Relaxed surfaces of Ga2MoO6 (P42/mnm)

Miller indices refer to the conventional cell with roughly a = 4.6 Å, c = 9.0 Å. A slab's termination, or an adsorbate's site, needn't be the most stable one. Unless it was free, the lattice is the bulk crystal's, which may come from another functional.

A (110) slab (16 Ga, 8 Mo and 48 O atoms), relaxed in r2SCAN+rVV10:
72
Lattice="6.4579 0 0 0 8.8425 0 0 0 28.1235" pbc="T T F"
O 0 0 7.087
O 3.229 2.94 7.95
O 3.229 5.902 7.95
Mo 0 0 8.764
Mo 3.229 4.421 8.899
O 1.276 1.458 9.042
O 5.182 1.458 9.042
O 1.241 4.421 8.981
O 5.217 4.421 8.981
O 1.276 7.384 9.042
O 5.182 7.384 9.042
Ga 0 2.971 9.341
Ga 0 5.871 9.341
Ga 3.229 1.571 9.438
Ga 3.229 7.271 9.438
O 3.229 0 10.39
O 3.229 3.086 10.49
O 3.229 5.756 10.49
O 0 0 11.029
O 0 3.046 11.192
O 0 5.797 11.192
Ga 0 1.422 12.201
Ga 0 7.421 12.201
O 1.973 1.41 12.415
O 4.485 1.41 12.415
Ga 3.229 2.98 12.362
Ga 3.229 5.863 12.362
O 1.973 7.433 12.415
O 4.485 7.433 12.415
Mo 3.229 0 12.601
O 1.926 4.421 12.563
O 4.532 4.421 12.563
Mo 0 4.421 12.655
O 0 0 13.707
O 0 2.917 13.686
O 0 5.926 13.686
O 3.229 0 14.416
O 3.229 2.917 14.437
O 3.229 5.926 14.437
Mo 0 0 15.523
Mo 3.229 4.421 15.469
O 1.303 4.421 15.561
O 5.155 4.421 15.561
O 1.256 1.41 15.708
O 5.202 1.41 15.708
O 1.256 7.433 15.708
O 5.202 7.433 15.708
Ga 0 2.98 15.761
Ga 0 5.863 15.761
Ga 3.229 1.422 15.922
Ga 3.229 7.421 15.922
O 3.229 3.046 16.931
O 3.229 5.797 16.931
O 3.229 0 17.094
O 0 3.086 17.634
O 0 5.756 17.634
O 0 0 17.733
Ga 0 1.571 18.685
Ga 0 7.271 18.685
Ga 3.229 2.971 18.782
Ga 3.229 5.871 18.782
O 1.953 1.458 19.081
O 4.505 1.458 19.081
O 1.988 4.421 19.143
O 4.47 4.421 19.143
O 1.953 7.384 19.081
O 4.505 7.384 19.081
Mo 0 4.421 19.225
Mo 3.229 0 19.36
O 0 2.94 20.174
O 0 5.902 20.174
O 3.229 0 21.037

A (103) slab (20 Ga, 10 Mo and 60 O atoms), relaxed in r2SCAN+rVV10:
90
Lattice="4.5664 0 0 0 16.3052 0 0 0 26.0757" pbc="T T F"
O 1.735 3.691 6.458
O 0.548 11.844 6.458
O 3.673 0.402 7.202
O 3.294 5.644 7.155
O 3.177 8.555 7.202
O 3.555 13.797 7.155
Mo 1.997 4.611 7.839
Mo 0.286 12.764 7.839
Ga 4.007 7.156 8.017
Ga 2.843 15.309 8.017
Ga 0.03 1.468 8.275
O 0.939 5.992 8.337
Ga 2.253 9.621 8.275
O 1.344 14.144 8.337
O 0.695 3.166 8.687
O 1.588 11.318 8.687
O 1.482 0.424 8.906
O 0.801 8.576 8.906
O 2.943 4.442 9.62
O 3.906 12.595 9.62
O 3.598 1.707 9.872
O 3.48 7.18 9.853
O 3.252 9.86 9.872
O 3.37 15.332 9.853
Ga 4.389 3.369 10.37
Ga 2.461 11.522 10.37
Mo 2.225 0.532 10.591
Ga 2.307 5.911 10.647
Mo 0.058 8.685 10.591
Ga 4.542 14.064 10.647
O 1.369 1.99 11.252
O 0.81 4.812 11.276
O 1.288 7.432 11.321
O 0.914 10.143 11.252
O 1.474 12.965 11.276
O 0.995 15.585 11.321
O 3.231 0.505 12.263
O 3.648 3.318 12.296
O 3.619 8.658 12.263
O 3.201 11.471 12.296
O 3.179 5.946 12.359
O 3.67 14.099 12.359
Mo 0 4.795 13.038
Ga 2.243 7.537 13.016
Mo 2.283 12.948 13.038
Ga 0.041 15.69 13.016
Ga 2.324 2.054 13.06
Ga 4.526 10.206 13.06
O 1.387 3.644 13.717
O 0.896 11.797 13.717
O 0.948 0.933 13.812
O 0.918 6.273 13.78
O 1.336 9.086 13.812
O 1.365 14.425 13.78
O 3.278 2.159 14.755
O 3.757 4.779 14.799
O 3.197 7.601 14.823
O 3.572 10.311 14.755
O 3.093 12.931 14.799
O 3.653 15.753 14.823
Ga 2.259 3.679 15.428
Ga 0.024 11.832 15.428
Mo 4.508 0.906 15.485
Mo 2.342 9.058 15.485
Ga 0.178 6.222 15.706
Ga 2.105 14.374 15.706
O 1.087 2.411 16.222
O 0.969 7.883 16.204
O 1.197 10.564 16.222
O 1.315 16.036 16.204
O 1.623 5.149 16.455
O 0.66 13.301 16.455
O 3.766 1.014 17.17
O 3.084 9.167 17.17
O 3.872 6.425 17.389
O 2.978 14.578 17.389
O 3.627 3.599 17.738
O 3.223 11.752 17.738
Ga 4.536 8.122 17.801
Ga 2.313 16.275 17.801
Ga 0.56 2.435 18.058
Ga 1.723 10.587 18.058
Mo 2.569 4.979 18.237
Mo 4.28 13.132 18.237
O 1.389 1.036 18.874
O 1.272 3.947 18.92
O 0.894 9.189 18.874
O 1.011 12.099 18.92
O 2.832 5.9 19.618
O 4.018 14.052 19.618

A (211) slab (24 Ga, 12 Mo and 72 O atoms), relaxed in r2SCAN+rVV10:
108
Lattice="9.952 0 0 4.1906 9.3113 0 0 0 27.5123" pbc="T T F"
O 5.885 7.92 7.169
O 8.92 1.654 7.688
O 8.678 6.916 7.692
O 6.526 5.393 8.009
O 11.403 5.629 8.266
Mo 7.023 7.132 8.291
Ga 4.499 8.403 8.461
O 1.064 0.737 8.667
O 9.201 4.106 8.695
Mo 9.859 2.355 8.906
O 12.726 8.344 8.943
Ga 9.826 6.061 8.996
Ga 7.435 4.408 9.247
O 1.773 2.892 9.267
O 4.116 4.213 9.266
O 7.705 8.734 9.284
Ga 2.299 4.74 9.549
O 5.424 7.292 9.602
Ga 2.593 1.109 9.697
O 4.379 1.638 10.037
O 6.666 2.976 9.977
O 10.317 7.59 9.986
O 8.021 5.999 10.069
Ga 9.308 9.19 10.293
O 9.236 1.875 10.507
O 2.921 6.29 10.647
Mo 4.825 3.457 10.716
Mo 12.104 8.023 10.68
O 6.947 0.392 10.777
O 10.678 4.827 10.909
O 5.693 5.1 11.241
Ga 4.804 6.853 11.32
O 1.94 0.702 11.401
O 13.714 8.639 11.429
Ga 7.481 2.089 11.585
O 3.384 3.584 11.729
O 8.316 3.958 11.971
Ga 7.435 5.797 11.961
O 8.71 8.829 12.022
O 6.476 7.445 12.119
Ga 10.14 0.998 12.262
O 5.788 2.51 12.255
Mo 10.031 4.492 12.539
O 11.468 7.632 12.512
O 10.806 2.783 12.697
O 9.142 6.219 12.777
Mo 7.03 9.126 12.936
O 8.465 1.331 12.992
O 4.204 6.44 13.148
O 3.468 1.526 13.403
O 11.645 5.066 13.442
Ga 9.776 7.939 13.423
Ga 2.614 3.312 13.523
O 1.161 0.077 13.718
O 6.696 5.344 13.795
Ga 5.243 2.11 13.99
O 6.164 0.356 14.07
O 4.389 3.896 14.11
Ga 12.224 6.794 14.09
O 7.843 8.293 14.364
O 9.344 4.091 14.52
Mo 5.017 5.608 14.576
O 12.857 8.515 14.736
O 7.003 2.639 14.816
Mo 7.778 0.93 14.973
O 10.531 7.101 15
O 2.068 2.912 15.257
Ga 7.669 4.424 15.25
O 5.571 7.288 15.393
O 9.493 1.464 15.541
O 3.338 5.905 15.491
Ga 4.613 8.936 15.552
O 4.472 1.838 15.783
Ga 10.327 3.333 15.927
O 5.917 4.72 16.111
O 8.285 6.095 16.083
Ga 7.243 7.881 16.192
O 2.164 0.321 16.271
O 7.131 0.595 16.604
O 10.862 5.03 16.735
Mo 3.032 1.965 16.797
Mo 9.895 6.71 16.832
O 9.126 8.443 16.866
O 8.573 3.547 17.005
Ga 2.739 5.543 17.22
O 4.026 8.734 17.443
O 1.191 2.446 17.536
O 3.478 3.784 17.475
O 11.682 7.143 17.526
Ga 5.264 4.313 17.816
O 6.624 7.441 17.91
Ga 5.558 0.682 17.963
O 3.741 1.209 18.247
O 6.083 2.53 18.245
O 4.342 5.999 18.228
Ga 10.373 1.014 18.265
Ga 12.173 8.672 18.516
Mo 7.95 3.067 18.606
O 9.273 6.389 18.569
O 8.607 1.316 18.817
O 6.793 4.685 18.845
Ga 7.549 6.331 19.052
Mo 5.025 7.601 19.221
O 10.596 9.104 19.247
O 1.331 0.029 19.503
O 8.888 3.768 19.824
O 13.321 7.817 19.82
O 6.162 6.813 20.343

A (104) slab (24 Ga, 12 Mo and 72 O atoms), relaxed in r2SCAN+rVV10 with the first 54 atoms held:
108
Lattice="4.5664 0 0 0 20.2935 0 0 0 28.8658" pbc="T T F"
O 0.92 14.827 11.545
Ga 2.283 1.167 11.637
O 3.67 7.776 11.627
O 1.387 17.481 11.841
Mo 0 3.853 11.946
O 3.179 10.518 12.05
Ga 2.283 6.539 12.254
O 3.647 13.172 12.346
O 0.896 20.223 12.264
O 1.364 2.626 12.54
Ga 0 9.258 12.632
O 3.179 15.868 12.622
O 0.896 5.28 12.836
Mo 2.283 11.945 12.941
O 3.67 18.61 13.045
Ga 0 14.631 13.249
O 3.203 0.97 13.341
O 1.387 8.021 13.259
O 0.92 10.717 13.535
O 3.67 3.666 13.617
Ga 2.283 17.35 13.627
O 1.387 13.371 13.831
Mo 0 20.036 13.935
O 3.179 6.408 14.04
Ga 2.283 2.429 14.244
O 3.647 9.062 14.336
O 0.896 16.113 14.254
O 1.364 18.809 14.53
Ga 0 5.148 14.622
O 3.179 11.758 14.612
O 0.896 1.169 14.826
Mo 2.283 7.834 14.93
O 3.67 14.5 15.035
O 1.387 3.911 15.249
Ga 0 10.521 15.239
O 3.203 17.153 15.331
O 0.92 6.607 15.524
Ga 2.283 13.24 15.617
O 3.67 19.85 15.607
O 1.387 9.261 15.821
Mo 0 15.926 15.925
O 3.179 2.298 16.03
O 0.896 12.003 16.244
Ga 2.283 18.612 16.234
O 3.647 4.952 16.326
O 1.364 14.699 16.519
Ga 0 1.038 16.611
O 3.179 7.648 16.602
O 0.896 17.353 16.815
Mo 2.283 3.724 16.92
O 3.67 10.389 17.025
Ga 0 6.41 17.229
O 1.387 20.094 17.239
O 3.203 13.043 17.321
O 1.361 20.177 7.094
O 3.318 18.44 7.919
O 0.978 7.98 8.072
O 3.578 0.974 8.2
Mo 2.334 19.951 8.431
O 3.634 6.199 8.944
Ga 0.057 17.581 8.857
O 3.328 9.031 9.221
O 1.32 16.294 9.297
Mo 0.025 7.738 9.424
O 1.047 18.987 9.539
O 1.586 1.226 9.791
Ga 4.384 1.193 9.824
Ga 2.284 5.33 9.83
O 3.266 14.558 10.108
O 0.945 4.171 10.345
O 3.626 17.293 10.395
O 1.385 6.821 10.505
O 3.423 20.083 10.641
O 0.775 9.328 10.777
Ga 0.019 13.42 10.804
Mo 2.305 15.982 10.842
Ga 2.538 9.196 10.862
O 3.668 2.44 11.021
O 1.347 12.241 11.311
Ga 0.039 18.727 11.33
O 3.197 5.076 11.421
O 0.913 2.501 17.445
Ga 2.323 9.144 17.536
O 3.63 15.63 17.555
O 1.385 5.137 17.845
Mo 0.021 11.889 18.024
Ga 0.255 18.675 18.004
Ga 2.302 14.451 18.061
O 3.058 18.543 18.089
O 1.14 7.788 18.225
O 3.668 0.757 18.361
O 3.229 3.406 18.521
O 1.343 10.578 18.47
O 0.983 13.313 18.758
Ga 0.001 2.247 19.036
Ga 2.101 6.385 19.042
O 3.869 6.352 19.075
O 3.33 8.883 19.327
Mo 2.308 20.133 19.442
O 3.603 11.576 19.569
O 1.045 18.84 19.645
O 1.351 1.378 19.921
Ga 2.34 10.29 20.009
Mo 0.051 7.92 20.434
O 1.295 6.604 20.666
O 3.261 19.891 20.793
O 1.035 9.431 20.947
O 3.644 7.693 21.772

A (213) slab (28 Ga, 14 Mo and 84 O atoms), relaxed in r2SCAN+rVV10:
126
Lattice="10.2109 0 0 -2.0422 10.7575 0 0 0 25.7295" pbc="T T F"
O 2.326 2.874 6.475
O 5.159 10.562 7.009
O -0.831 7.086 7.141
O 4.707 5.481 7.218
O 0.314 1.109 7.483
O 0.696 9.333 7.506
O 1.606 5.942 7.565
O 2.901 8.073 7.742
Ga 8.653 0.511 7.818
Mo 1.726 2.116 7.844
O 5.301 2.189 7.751
Mo 0.752 7.664 7.839
O 7.536 9.409 7.813
Ga 5.359 3.968 7.886
O 8.427 2.365 8.015
Ga 4.126 9.469 7.968
Ga 8.334 5.948 8.145
Ga 3.407 6.304 8.057
O 7.152 4.547 8.206
O 2.942 1.001 8.654
O -0.684 4.798 8.939
O 5.347 8.423 8.967
O 1.453 3.324 9.178
O 7.613 7.035 9.412
Mo 7.047 8.849 9.396
O 3.434 10.496 9.395
Ga 5.07 1.73 9.511
Mo 8.175 3.345 9.494
Ga 1.053 5.24 9.479
O 0.579 7.236 9.588
O 8.691 0.029 9.712
O 4.645 3.682 9.689
O 2.897 5.654 9.805
Ga 0.06 10.569 9.774
O -1.164 9.225 9.943
O 6.935 2.143 10.136
O 9.475 2.602 10.567
O 1.276 9.557 10.678
O 5.369 6.028 10.825
O 7.582 4.612 10.9
O 1.392 0.976 11.051
Mo 4.139 4.832 11.11
O 3.466 8.188 11.077
Ga 1.084 2.945 11.239
Ga -0.037 8.274 11.207
Mo 3.18 9.894 11.178
Ga 8.166 0.994 11.269
O 4.585 1.134 11.253
O 0.655 4.817 11.319
Ga 7.187 6.548 11.308
O 6.783 8.44 11.355
O 2.865 3.31 11.618
O -1.166 6.791 11.725
O 4.875 10.368 11.784
O 5.255 3.756 12.283
O 9.429 0.086 12.399
O 1.193 7.211 12.447
O 3.381 5.738 12.629
O 7.617 2.112 12.701
Ga 4.027 2.268 12.743
Ga 7.145 4.009 12.662
O -0.611 9.348 12.693
Mo 1.021 0.436 12.865
Mo 0 5.815 12.865
O 0.611 2.282 13.037
Ga 6.184 9.362 12.986
O 2.594 9.519 13.029
O 6.83 5.892 13.1
Ga 3.066 7.621 13.067
O 2.824 0.787 13.33
O 9.018 4.419 13.283
O 4.956 7.875 13.447
O 5.336 1.262 13.945
O 1.166 4.84 14.005
O 7.346 8.32 14.112
O 3.428 3.19 14.375
Ga 3.024 5.082 14.422
O -0.655 6.814 14.411
Ga 0.037 3.357 14.522
Ga -1.084 8.686 14.49
O 5.626 10.497 14.477
Ga 2.045 10.637 14.461
Mo 7.031 1.737 14.552
Mo 6.071 6.799 14.62
O 6.745 3.442 14.653
O -1.392 10.654 14.679
O 2.629 7.018 14.829
O 4.842 5.602 14.904
O 8.934 2.073 15.052
O 0.736 9.029 15.163
O 3.276 9.487 15.593
O 1.164 2.406 15.787
O 7.314 5.976 15.925
O 3.562 0.844 16.018
Ga -0.06 1.061 15.956
O 5.566 7.949 16.041
O -0.579 4.395 16.141
Mo 2.036 8.285 16.235
Ga 5.141 9.9 16.218
O 6.777 1.135 16.335
Mo 3.164 2.782 16.334
O 2.598 4.595 16.318
Ga -1.053 6.39 16.25
O -1.453 8.307 16.551
O 4.863 3.207 16.763
O 0.684 6.832 16.79
O 7.269 10.629 17.076
O 3.059 7.083 17.523
Ga 1.877 5.682 17.584
Ga 6.803 5.326 17.673
O 1.784 9.266 17.714
Ga 6.084 2.161 17.762
Ga 4.852 7.662 17.844
Ga 3.6 0.362 17.912
O 2.675 2.222 17.917
Mo -0.752 3.966 17.89
Mo -1.726 9.515 17.885
O 7.31 3.558 17.987
O 4.91 9.442 17.979
O 9.514 2.297 18.224
O 8.605 5.689 18.165
O -0.314 10.521 18.247
O 5.504 6.15 18.511
O 0.831 4.544 18.588
O 5.052 1.069 18.721
O 7.884 8.757 19.255

A (102) slab (16 Ga, 8 Mo and 48 O atoms), relaxed in r2SCAN+rVV10 with the first 34 atoms held:
72
Lattice="4.5664 0 0 0 12.7122 0 0 0 28.9885" pbc="T T F"
Ga 2.283 2.237 11.564
O 3.67 10.668 11.713
O 1.387 3.959 12.055
Mo 0 12.302 12.112
O 3.179 7.932 12.169
O 0.896 1.223 12.511
Ga 2.283 9.654 12.66
O 3.647 5.285 12.752
O 1.364 11.322 13.06
Ga 0 6.953 13.152
O 3.179 2.672 13.301
O 0.896 8.675 13.643
Mo 2.283 4.305 13.7
O 3.67 12.647 13.758
O 1.387 5.939 14.099
Ga 0 1.657 14.248
O 3.203 10 14.34
O 0.92 3.326 14.649
Ga 2.283 11.669 14.741
O 3.67 7.387 14.89
O 1.387 0.679 15.231
O 3.179 4.651 15.346
Mo 0 9.021 15.288
O 0.896 10.654 15.687
Ga 2.283 6.373 15.836
O 3.647 2.004 15.928
O 1.364 8.041 16.237
Ga 0 3.672 16.329
O 3.179 12.103 16.478
O 0.896 5.394 16.819
Mo 2.283 1.024 16.877
O 3.67 9.367 16.934
O 1.387 2.658 17.275
Ga 0 11.089 17.424
O 0.971 2.087 7.239
O 3.312 3.545 7.814
O 3.495 0.802 8.546
Mo 4.517 2.387 8.527
O 1.266 7.479 8.967
Ga 2.515 4.38 9.232
O 0.749 4.258 9.277
O 3.471 8.783 9.454
Ga 2.145 0.229 9.63
O 1.186 1.773 9.947
O 3.255 5.896 9.975
O 0.844 11.752 10.248
Mo 2.284 7.515 10.312
Ga 0.015 9.892 10.266
O 3.435 3.273 10.501
Ga 0.031 4.882 11.048
O 1.439 9.204 11.033
O 3.174 0.518 11.205
O 0.97 6.552 11.419
O 3.254 6.774 17.57
O 0.891 0.096 17.784
Ga 2.314 8.444 17.94
O 3.722 4.122 17.955
O 1.152 10.053 18.487
O 3.127 1.574 18.74
Ga 2.298 3.434 18.722
Mo 0.001 5.811 18.677
O 0.971 7.43 19.014
O 3.469 11.553 19.042
Ga 4.428 0.385 19.359
O 1.188 4.543 19.534
O 3.032 9.068 19.711
Ga 0.232 8.946 19.756
O 3.549 5.847 20.022
O 1.211 12.524 20.442
Mo 2.234 10.939 20.461
O 1.029 9.781 21.175
O 3.254 11.239 21.75

A (211) slab (24 Ga, 12 Mo and 72 O atoms), relaxed in r2SCAN+rVV10 with the first 48 atoms held:
108
Lattice="9.952 0 0 4.1906 9.3113 0 0 0 28.0939" pbc="T T F"
O 4.123 6.422 11.56
O 3.506 1.548 11.656
Ga 2.642 3.29 11.731
Ga 9.713 7.946 11.731
O 11.627 5.043 11.773
O 1.205 0.138 11.914
O 6.651 5.284 12.201
O 6.181 0.379 12.341
Ga 5.215 2.132 12.383
Ga 12.286 6.787 12.383
O 4.35 3.874 12.458
O 7.924 8.311 12.554
O 9.326 4.092 12.845
O 12.9 8.552 12.982
Mo 7.857 0.943 13.052
O 7.004 2.645 13.122
Mo 4.976 5.599 13.052
O 10.578 7.106 13.259
O 2.028 2.886 13.55
O 5.602 7.323 13.646
Ga 7.618 4.41 13.721
Ga 4.737 9.065 13.721
O 9.532 1.507 13.763
O 3.301 5.913 13.903
O 4.556 1.748 14.191
O 8.277 6.154 14.331
O 2.255 0.338 14.448
Ga 10.191 3.252 14.373
Ga 7.31 7.907 14.373
O 5.829 4.775 14.544
O 7.231 0.556 14.835
Mo 2.881 2.063 15.042
O 10.805 5.016 14.972
Mo 9.952 6.718 15.042
O 9.099 8.421 15.112
O 8.482 3.57 15.249
O 4.123 8.662 15.54
O 3.506 3.787 15.636
Ga 5.522 0.874 15.711
Ga 2.642 5.53 15.711
O 11.627 7.283 15.753
O 1.205 2.377 15.893
O 6.651 7.524 16.18
O 6.181 2.618 16.321
Ga 5.215 4.371 16.363
O 4.35 6.114 16.437
Ga 12.286 9.027 16.363
O 3.734 1.239 16.534
O 12.83 8.425 7.154
O 3.78 4.169 7.622
O 4.467 1.619 8.236
O 6.571 3.238 8.164
O 10.423 7.99 8.164
Mo 4.94 3.346 8.742
Mo 12.158 8.146 8.664
Ga 5.505 0.271 8.805
Ga 2.445 4.751 8.85
O 3.1 6.469 8.911
O 7.304 0.753 9.001
O 10.652 4.856 9.27
O 5.572 5.232 9.471
O 2.039 0.684 9.639
O 13.83 8.714 9.666
Ga 4.73 6.928 9.86
Ga 7.449 2.341 9.966
O 3.287 3.638 10.011
O 8.231 3.983 10.183
O 8.808 8.85 10.227
O 6.519 7.419 10.27
Ga 7.162 5.589 10.423
O 5.706 2.539 10.52
Ga 10.159 0.943 10.59
O 11.39 7.601 10.83
O 10.665 2.757 10.872
Mo 10 4.566 11.007
O 8.985 6.117 11.014
Mo 7.09 9.219 10.951
O 8.469 1.396 11.251
O 9.339 6.265 16.843
O 8.824 1.545 17.08
Mo 7.809 3.096 17.087
Mo 4.957 7.753 17.143
O 7.143 4.904 17.222
O 6.419 0.061 17.264
Ga 7.649 6.719 17.504
O 12.102 5.122 17.573
Ga 10.646 2.072 17.671
O 1.338 0.242 17.823
O 9.578 3.678 17.911
O 13.191 8.123 17.867
O 4.57 4.024 18.083
Ga 10.359 5.321 18.128
Ga 3.127 0.734 18.233
O 8.169 8.258 18.428
O 5.818 6.977 18.455
O 2.285 2.43 18.623
O 7.157 2.805 18.824
O 10.505 6.908 19.093
O 4.756 1.193 19.183
Ga 5.411 2.911 19.244
Ga 12.304 7.391 19.289
Mo 2.917 4.316 19.352
Mo 9.841 8.827 19.43
O 11.238 4.423 19.93
O 3.39 6.042 19.858
O 11.577 8.982 19.93
O 4.077 3.493 20.472
O 9.169 8.548 20.94
